Relaxed structures: Pmmn Ag3Sn(100) on Pmmn Cu3Al(001)

2 cells of Ag3Sn(100) on 3 of Cu3Al(001), with [001] along [010]; the film is strained by +4.0% and −1.3% in the plane and −1.1% along its normal. The learned potential PET-MAD placed the film on the substrate, for up to three pairs of terminations. DFT then relaxed up to 6 Å on each side of the interface, with the rest of the substrate held and the rest of the film rigid, and the same atoms of each slab alone.

The strained slab of Pmmn Ag3Sn(100) alone (30 Ag and 10 Sn atoms), relaxed in r2SCAN+rVV10:
40
Lattice="0 5.0961 0 -12.5254 0 0 0 0 23.04" pbc="T T F"
Sn -8.103 2.582 6.668
Sn -1.84 2.578 6.669
Ag -9.611 0.012 6.807
Ag -6.595 0.01 6.806
Ag -3.351 0.005 6.808
Ag -0.334 0.006 6.806
Ag -11.233 2.614 6.851
Ag -4.976 2.611 6.851
Sn -11.237 0.729 9.103
Sn -4.972 0.729 9.104
Ag -8.102 0.804 9.17
Ag -1.84 0.801 9.169
Ag -9.62 3.339 9.151
Ag -6.587 3.338 9.152
Ag -3.358 3.334 9.151
Ag -0.323 3.335 9.152
Ag -11.228 2.558 11.518
Sn -8.102 2.569 11.517
Ag -4.965 2.558 11.518
Sn -1.84 2.569 11.517
Ag -9.673 5.076 11.518
Ag -6.536 5.069 11.518
Ag -3.411 5.076 11.518
Ag -0.273 5.069 11.518
Sn -11.235 0.742 13.884
Sn -4.973 0.742 13.884
Ag -8.101 0.821 13.871
Ag -1.839 0.821 13.871
Ag -9.603 3.334 13.889
Ag -6.602 3.332 13.887
Ag -3.341 3.334 13.889
Ag -0.339 3.332 13.887
Ag -9.622 0.006 16.19
Ag -6.585 0.005 16.189
Ag -3.359 0.006 16.19
Ag -0.322 0.005 16.189
Ag -11.237 2.591 16.172
Ag -4.974 2.591 16.172
Sn -8.103 2.59 16.461
Sn -1.84 2.59 16.461

The interface (30 Ag, 18 Al, 54 Cu and 10 Sn atoms), relaxed in r2SCAN+rVV10:
112
Lattice="0 5.0961 0 -12.5254 0 0 0 0 38.4" pbc="T T F"
Cu -10.436 2.546 7.54
Cu -6.261 2.546 7.54
Cu -2.086 2.546 7.54
Al -10.438 5.094 7.494
Al -6.263 5.094 7.494
Al -2.088 5.094 7.494
Cu -8.35 1.275 8.14
Cu -4.175 1.275 8.14
Cu 0 1.275 8.14
Cu -8.349 3.814 8.14
Cu -4.174 3.814 8.14
Cu 0.001 3.814 8.14
Cu -10.439 1.273 9.686
Cu -6.264 1.273 9.686
Cu -2.089 1.273 9.686
Cu -10.438 3.821 9.686
Cu -6.262 3.821 9.686
Cu -2.087 3.821 9.686
Al -8.351 2.548 10.395
Al -4.176 2.548 10.395
Al -0.001 2.548 10.395
Cu -8.351 5.095 10.372
Cu -4.176 5.095 10.372
Cu 0 5.095 10.372
Al -10.438 0 11.88
Al -6.263 0 11.88
Al -2.088 0 11.88
Cu -10.438 2.546 11.877
Cu -6.263 2.546 11.877
Cu -2.087 2.546 11.877
Cu -8.35 1.27 12.611
Cu -4.175 1.27 12.611
Cu 0 1.27 12.611
Cu -8.35 3.826 12.611
Cu -4.175 3.826 12.611
Cu 0 3.826 12.611
Cu -10.438 1.278 14.061
Cu -6.263 1.278 14.061
Cu -2.088 1.278 14.061
Cu -10.438 3.818 14.061
Cu -6.263 3.818 14.061
Cu -2.088 3.818 14.061
Cu -8.349 0.001 14.808
Cu -0.004 0.004 14.807
Al -8.35 2.548 14.822
Al -0.002 2.542 14.821
Al -4.174 2.552 14.831
Cu -4.175 5.089 14.806
Al -10.438 0.004 16.289
Cu -10.44 2.534 16.31
Cu -2.084 2.547 16.326
Cu -6.269 2.564 16.321
Al -6.266 5.094 16.291
Al -2.09 5.093 16.298
Cu -12.513 1.263 17.039
Cu -8.373 1.269 17.025
Cu -4.17 1.26 16.997
Cu -8.335 3.834 17.023
Cu -0.011 3.831 16.999
Cu -4.186 3.832 17.059
Cu -10.434 3.799 18.431
Cu -6.267 1.275 18.453
Cu -2.084 1.256 18.53
Cu -10.442 1.262 18.605
Cu -6.269 3.841 18.617
Cu -2.099 3.824 18.55
Al -0.04 2.557 19.146
Cu -8.365 0.009 19.203
Cu -4.18 0.025 19.199
Al -8.316 2.546 19.167
Al -4.182 2.501 19.159
Cu -12.515 5.081 19.201
Sn -10.599 3.957 21.046
Ag -6.067 1.32 21.055
Ag -2.698 1.31 21.15
Ag -1.343 3.878 21.197
Ag -7.424 3.89 21.332
Ag -12.185 1.351 21.425
Ag -9.178 1.363 21.351
Sn -4.434 3.979 21.491
Sn -7.526 2.11 23.62
Ag -4.393 2.07 23.578
Sn -1.277 2.14 23.63
Ag -12.214 4.68 23.622
Ag -9.138 4.704 23.62
Ag -2.749 4.735 23.643
Ag -10.655 2.164 23.677
Ag -6.014 4.755 23.679
Ag -12.232 1.368 25.994
Ag -9.095 1.362 25.994
Ag -5.97 1.368 25.994
Ag -2.832 1.362 25.994
Ag -7.524 3.947 25.994
Ag -1.262 3.947 25.994
Sn -10.661 3.957 25.993
Sn -4.399 3.957 25.993
Ag -10.66 2.21 28.347
Ag -4.397 2.21 28.347
Sn -7.532 2.131 28.359
Sn -1.269 2.131 28.359
Ag -12.162 4.723 28.365
Ag -9.161 4.72 28.362
Ag -5.9 4.723 28.365
Ag -2.898 4.72 28.362
Ag -7.533 3.98 30.647
Ag -1.27 3.98 30.647
Ag -12.181 1.395 30.665
Ag -9.144 1.394 30.664
Ag -5.918 1.395 30.665
Ag -2.881 1.394 30.664
Sn -10.662 3.979 30.936
Sn -4.399 3.979 30.936
